Relaxed structures: Fm-3m Pd(111) on P63/mcm Zr5Al3C(0001)

9 cells of Pd(111) on 1 of Zr5Al3C(0001), with [1-10] along [11-20]; the film is strained by +0.4% and +0.4% in the plane and −0.2% along its normal. The learned potential PET-MAD placed the film on the substrate, for up to three pairs of terminations. DFT then relaxed up to 6 Å on each side of the interface, with the rest of the substrate held and the rest of the film rigid, and the same atoms of each slab alone.

The interface (15 Al, 5 C, 54 Pd and 25 Zr atoms), relaxed in r2SCAN+rVV10:
99
Lattice="8.2969 0 0 -4.1485 7.1853 0 0 0 40.32" pbc="T T F"
Zr 4.165 2.409 7.346
Zr -0.017 4.783 7.346
C -4.147 7.183 8.373
Al 3.339 0.003 8.707
Al -1.668 2.89 8.741
Al 2.476 4.295 8.709
Zr 6.237 0.003 8.788
Zr 1.031 1.785 8.792
Zr -3.115 5.398 8.791
C -4.147 7.182 9.909
Zr 4.141 2.394 10.072
Zr 0.005 4.798 10.071
Zr 1.872 0.001 11.484
Al 4.955 0.002 11.503
Zr -0.933 1.618 11.487
Al 1.67 2.898 11.503
Al -2.474 4.287 11.501
Zr 3.216 5.566 11.486
C 0 0 12.871
Zr 4.149 2.395 12.871
Zr 0 4.79 12.871
Al 3.324 0 14.276
Zr 6.44 0 14.276
Zr 0.928 1.608 14.276
Al -1.662 2.879 14.276
Al 2.486 4.306 14.276
Zr -3.22 5.577 14.276
C 0.003 0.005 15.69
Zr 4.134 2.406 15.729
Zr 0.017 4.783 15.721
Zr 1.885 0.008 17.043
Zr -0.944 1.634 17.045
Zr 3.207 5.551 17.034
Al 4.902 0.007 17.136
Al 5.842 4.24 17.144
Al 1.704 2.939 17.166
C 4.147 7.182 18.489
Zr 0 4.797 18.756
Zr 4.149 2.398 18.853
Zr 0.941 1.66 19.662
Zr -3.186 5.535 19.655
Zr 2.237 7.176 19.651
Al -1.603 2.834 19.816
Al 2.494 4.38 19.833
Al -0.901 7.161 19.827
Pd 4.302 0.871 21.727
Pd 0.025 3.267 21.672
Pd 5.394 3.312 21.724
Pd -1.354 5.54 21.677
Pd 1.302 5.6 21.676
Pd 2.719 3.03 21.752
Pd 1.44 0.6 21.893
Pd 7.038 0.97 21.88
Pd 3.923 5.618 21.879
Pd 1.337 2.381 24.043
Pd -2.778 4.827 24.035
Pd -0.013 4.799 24.043
Pd 1.398 7.18 24.038
Pd 4.139 2.407 24.053
Pd -1.418 2.463 24.077
Pd 2.706 4.743 24.083
Pd -1.33 7.182 24.076
Pd 4.13 7.183 24.12
Pd -0.036 1.61 26.317
Pd 2.736 1.612 26.299
Pd 5.503 1.604 26.302
Pd -1.414 4.015 26.311
Pd 1.342 3.991 26.315
Pd 4.126 4.004 26.303
Pd -2.782 6.401 26.317
Pd -0.014 6.395 26.313
Pd 2.734 6.388 26.316
Pd 1.375 0.797 28.543
Pd 4.14 0.797 28.543
Pd 6.906 0.797 28.543
Pd -0.008 3.192 28.543
Pd 2.757 3.192 28.543
Pd 5.523 3.192 28.543
Pd -1.391 5.587 28.543
Pd 1.375 5.587 28.543
Pd 4.14 5.587 28.543
Pd 1.375 2.391 30.763
Pd 4.141 2.391 30.763
Pd 6.907 2.391 30.763
Pd -0.007 4.786 30.763
Pd 2.758 4.786 30.763
Pd 5.524 4.786 30.763
Pd -1.39 7.181 30.763
Pd 1.375 7.181 30.763
Pd 4.141 7.181 30.763
Pd -0.006 1.595 33.01
Pd 2.76 1.595 33.01
Pd 5.526 1.595 33.01
Pd -1.388 3.99 33.01
Pd 1.377 3.99 33.01
Pd 4.143 3.99 33.01
Pd -2.771 6.385 33.01
Pd -0.006 6.385 33.01
Pd 2.76 6.385 33.01

The slab of P63/mcm Zr5Al3C(0001) alone (15 Al, 5 C and 25 Zr atoms), relaxed in r2SCAN+rVV10:
45
Lattice="8.2969 0 0 -4.1485 7.1853 0 0 0 25.6" pbc="T T F"
Zr 4.165 2.409 6.539
Zr -0.017 4.783 6.539
C -4.147 7.183 7.565
Al 3.339 0.003 7.9
Al -1.668 2.89 7.934
Al 2.476 4.295 7.901
Zr 6.237 0.003 7.98
Zr 1.031 1.785 7.984
Zr -3.115 5.398 7.983
C -4.147 7.182 9.101
Zr 4.141 2.394 9.264
Zr 0.005 4.798 9.263
Zr 1.872 0.001 10.677
Al 4.955 0.002 10.695
Zr -0.933 1.618 10.679
Al 1.67 2.898 10.695
Al -2.474 4.287 10.693
Zr 3.216 5.566 10.678
C 0 0 12.064
Zr 4.149 2.395 12.064
Zr 0 4.79 12.064
Al 3.324 0 13.468
Zr 6.44 0 13.468
Zr 0.928 1.608 13.468
Al -1.662 2.879 13.468
Al 2.486 4.306 13.468
Zr -3.22 5.577 13.468
C 0.006 0.012 14.918
Zr 4.148 2.393 14.9
Zr 0.005 4.797 14.901
Zr 1.881 0.009 16.249
Zr 3.216 5.568 16.246
Zr -0.931 1.633 16.254
Al 5.825 4.278 16.34
Al 1.688 2.919 16.353
Al 0.79 7.182 16.361
C 0.006 0.006 17.795
Zr 4.161 2.395 17.864
Zr -0.015 4.774 17.865
Zr 6.404 0.002 18.908
Zr 0.967 1.667 18.903
Zr -3.194 5.543 18.903
Al 6.633 2.877 19.1
Al 2.484 4.302 19.056
Al -0.808 7.183 19.062

The strained slab of Fm-3m Pd(111) alone (54 Pd atoms), relaxed in r2SCAN+rVV10:
54
Lattice="8.2969 0 0 -4.1485 7.1853 0 0 0 25.6" pbc="T T F"
Pd 1.368 0.81 7.226
Pd 4.134 0.808 7.227
Pd 6.898 0.81 7.227
Pd -0.011 3.204 7.227
Pd 2.753 3.204 7.226
Pd 5.519 3.208 7.225
Pd -1.399 5.597 7.227
Pd 1.37 5.6 7.226
Pd 4.133 5.601 7.226
Pd 2.743 0.009 9.475
Pd 5.508 0.01 9.475
Pd 8.275 0.009 9.473
Pd 1.362 2.404 9.475
Pd 4.128 2.405 9.472
Pd 6.893 2.404 9.474
Pd -0.022 4.8 9.473
Pd 2.744 4.799 9.474
Pd 5.509 4.799 9.475
Pd -0.026 1.605 11.689
Pd 2.74 1.605 11.689
Pd 5.505 1.604 11.69
Pd -1.408 3.999 11.69
Pd 1.357 4.001 11.69
Pd 4.122 4 11.69
Pd -2.792 6.396 11.69
Pd -0.027 6.396 11.69
Pd 2.74 6.395 11.69
Pd 1.359 0.805 13.908
Pd 4.124 0.805 13.908
Pd 6.89 0.805 13.908
Pd -0.024 3.2 13.908
Pd 2.741 3.2 13.908
Pd 5.507 3.2 13.908
Pd -1.407 5.595 13.908
Pd 1.359 5.595 13.908
Pd 4.124 5.595 13.908
Pd 2.742 0.003 16.127
Pd 5.508 0.003 16.127
Pd 8.274 0.003 16.127
Pd 1.36 2.398 16.127
Pd 4.125 2.398 16.127
Pd 6.891 2.398 16.127
Pd -0.023 4.793 16.127
Pd 2.742 4.793 16.127
Pd 5.508 4.793 16.127
Pd -0.021 1.603 18.375
Pd 2.744 1.603 18.375
Pd 5.51 1.603 18.375
Pd -1.404 3.998 18.375
Pd 1.361 3.998 18.375
Pd 4.127 3.998 18.375
Pd -2.787 6.393 18.375
Pd -0.022 6.393 18.375
Pd 2.744 6.393 18.375

The interface (15 Al, 5 C, 54 Pd and 25 Zr atoms), relaxed in r2SCAN+rVV10:
99
Lattice="8.2969 0 0 -4.1485 7.1853 0 0 0 40.32" pbc="T T F"
Al -1.653 2.865 7.419
Al 2.497 4.323 7.424
Al -0.843 7.184 7.407
Zr 6.385 0.004 7.54
Zr 0.958 1.658 7.54
Zr -3.192 5.537 7.541
Zr 4.149 2.39 8.574
Zr 0.002 4.794 8.578
C 0 0.001 8.684
Al 4.908 0.002 10.08
Al 1.698 2.941 10.075
Al -2.452 4.246 10.074
Zr 1.857 0.001 10.207
Zr -0.925 1.609 10.211
Zr 3.224 5.58 10.212
C 0.003 0.001 11.569
Zr 4.15 2.397 11.582
Zr -0.001 4.788 11.581
Al 3.324 0 12.991
Zr 6.44 0 12.991
Zr 0.928 1.608 12.991
Al -1.662 2.879 12.991
Al 2.486 4.306 12.991
Zr -3.22 5.577 12.991
C 0 0 14.395
Zr 4.149 2.395 14.395
Zr 0 4.79 14.395
Al 0.848 7.157 15.711
Zr 7.374 1.583 15.832
Zr 3.232 5.584 15.768
Zr -2.284 7.167 15.822
Al 1.659 2.922 15.879
Al 5.815 4.236 15.862
Zr 4.135 2.153 17.263
Zr -0.069 4.955 17.295
C 4.142 7.166 17.274
Al 2.427 4.215 18.244
Zr 0.944 1.616 18.562
Al 6.593 2.892 18.554
Zr -3.189 5.531 18.555
Zr 2.344 7.102 18.771
Al -0.724 7.109 18.96
Zr 4.055 2.556 20
Zr 0.11 4.55 20.195
C 4.202 6.773 20.197
Pd 1.842 0.377 20.861
Pd 6.243 2.879 21.324
Pd 4.476 5.049 21.314
Pd 4.591 0.244 21.375
Pd 7.306 0.398 21.62
Pd 0.606 2.584 21.693
Pd 1.943 5.114 21.773
Pd -1.296 5.399 21.982
Pd 3.183 2.595 22.173
Pd -3.641 6.701 23.838
Pd -0.921 1.924 23.908
Pd 0.436 4.337 23.93
Pd 1.86 6.741 23.943
Pd -2.354 4.281 24.028
Pd -0.88 6.841 24.049
Pd 4.714 1.904 24.067
Pd 3.239 4.361 24.088
Pd 1.764 1.899 24.161
Pd -0.924 3.534 26.225
Pd -2.321 5.944 26.228
Pd 0.458 5.928 26.231
Pd 3.224 5.949 26.238
Pd 0.417 1.12 26.265
Pd 5.999 1.132 26.263
Pd 3.226 1.153 26.303
Pd 4.606 3.539 26.286
Pd 1.818 3.557 26.282
Pd 1.85 0.336 28.492
Pd 4.615 0.336 28.492
Pd 7.381 0.336 28.492
Pd 0.467 2.731 28.492
Pd 3.233 2.731 28.492
Pd 5.998 2.731 28.492
Pd -0.916 5.126 28.492
Pd 1.85 5.126 28.492
Pd 4.615 5.126 28.492
Pd -0.915 1.93 30.712
Pd 1.851 1.93 30.712
Pd 4.616 1.93 30.712
Pd -2.298 4.325 30.712
Pd 0.468 4.325 30.712
Pd 3.234 4.325 30.712
Pd -3.681 6.72 30.712
Pd -0.915 6.72 30.712
Pd 1.851 6.72 30.712
Pd 0.47 1.134 32.959
Pd 3.235 1.134 32.959
Pd 6.001 1.134 32.959
Pd -0.913 3.529 32.959
Pd 1.853 3.529 32.959
Pd 4.618 3.529 32.959
Pd -2.296 5.924 32.959
Pd 0.47 5.924 32.959
Pd 3.235 5.924 32.959

The slab of P63/mcm Zr5Al3C(0001) alone (15 Al, 5 C and 25 Zr atoms), relaxed in r2SCAN+rVV10:
45
Lattice="8.2969 0 0 -4.1485 7.1853 0 0 0 25.6" pbc="T T F"
Al -0.843 7.184 6.547
Al -1.653 2.865 6.559
Al 2.497 4.323 6.564
Zr 6.385 0.004 6.68
Zr 0.958 1.658 6.68
Zr -3.192 5.537 6.681
Zr 4.149 2.39 7.714
Zr 0.002 4.794 7.718
C 0 0.001 7.823
Al 4.908 0.002 9.22
Al 1.698 2.941 9.215
Al -2.452 4.246 9.214
Zr 1.857 0.001 9.347
Zr -0.925 1.609 9.351
Zr 3.224 5.58 9.352
C 0.003 0.001 10.71
Zr 4.15 2.397 10.722
Zr -0.001 4.788 10.721
Al 3.324 0 12.131
Zr 6.44 0 12.131
Zr 0.928 1.608 12.131
Al -1.662 2.879 12.131
Al 2.486 4.306 12.131
Zr -3.22 5.577 12.131
C 0 0 13.535
Zr 4.149 2.395 13.535
Zr 0 4.79 13.535
Zr 1.866 0 14.918
Zr -0.932 1.616 14.918
Al 1.67 2.894 14.89
Al 5.813 4.297 14.898
Zr 3.214 5.567 14.916
Al 0.816 7.182 14.897
Zr 4.155 2.395 16.382
Zr -0.003 4.797 16.382
C 0.01 0.018 16.472
Zr 1.045 1.81 17.565
Zr 5.168 5.417 17.567
Zr 2.107 7.184 17.567
Al 3.348 0.004 17.767
Al -1.671 2.902 17.766
Al 2.487 4.308 17.782
C 0.015 0.026 18.012
Zr 4.148 2.411 19.079
Zr 0.014 4.797 19.079
